Relaxed crystal structures

TiSe (I41md), relaxed in r2SCAN:
{"group": "I4_1md", "cell": {"a": 3.394, "c": 11.861}, "sites": [["Ti", "4a", 0, 0, 0], ["Se", "4a", 0, 0, 0.4162]]}

TiSe (P63/mmc), no spin, relaxed in r2SCAN:
{"group": "P6_3/mmc", "cell": {"a": 3.429, "c": 6.916}, "sites": [["Se", "2a", 0, 0, 0], ["Ti", "2c", "1/3", "2/3", 0.25]]}

HfSe (P63/mmc), relaxed in PBE:
{"group": "P6_3/mmc", "cell": {"a": 3.456, "c": 7.511}, "sites": [["Hf", "2a", 0, 0, 0], ["Se", "2c", "1/3", "2/3", 0.25]]}

PaSe (R-3m), no spin, relaxed in r2SCAN:
{"group": "R-3m", "cell": {"a": 3.864, "c": 10.939}, "sites": [["Pa", "3a", 0, 0, 0], ["Se", "3b", 0, 0, 0.5]]}

NbSe (P-6m2), relaxed in PBE:
{"group": "P-6m2", "cell": {"a": 3.447, "c": 3.493}, "sites": [["Nb", "1a", 0, 0, 0], ["Se", "1d", "1/3", "2/3", 0.5]]}

HfSe (P-6m2), relaxed in PBE:
{"group": "P-6m2", "cell": {"a": 3.518, "c": 3.647}, "sites": [["Hf", "1a", 0, 0, 0], ["Se", "1d", "1/3", "2/3", 0.5]]}
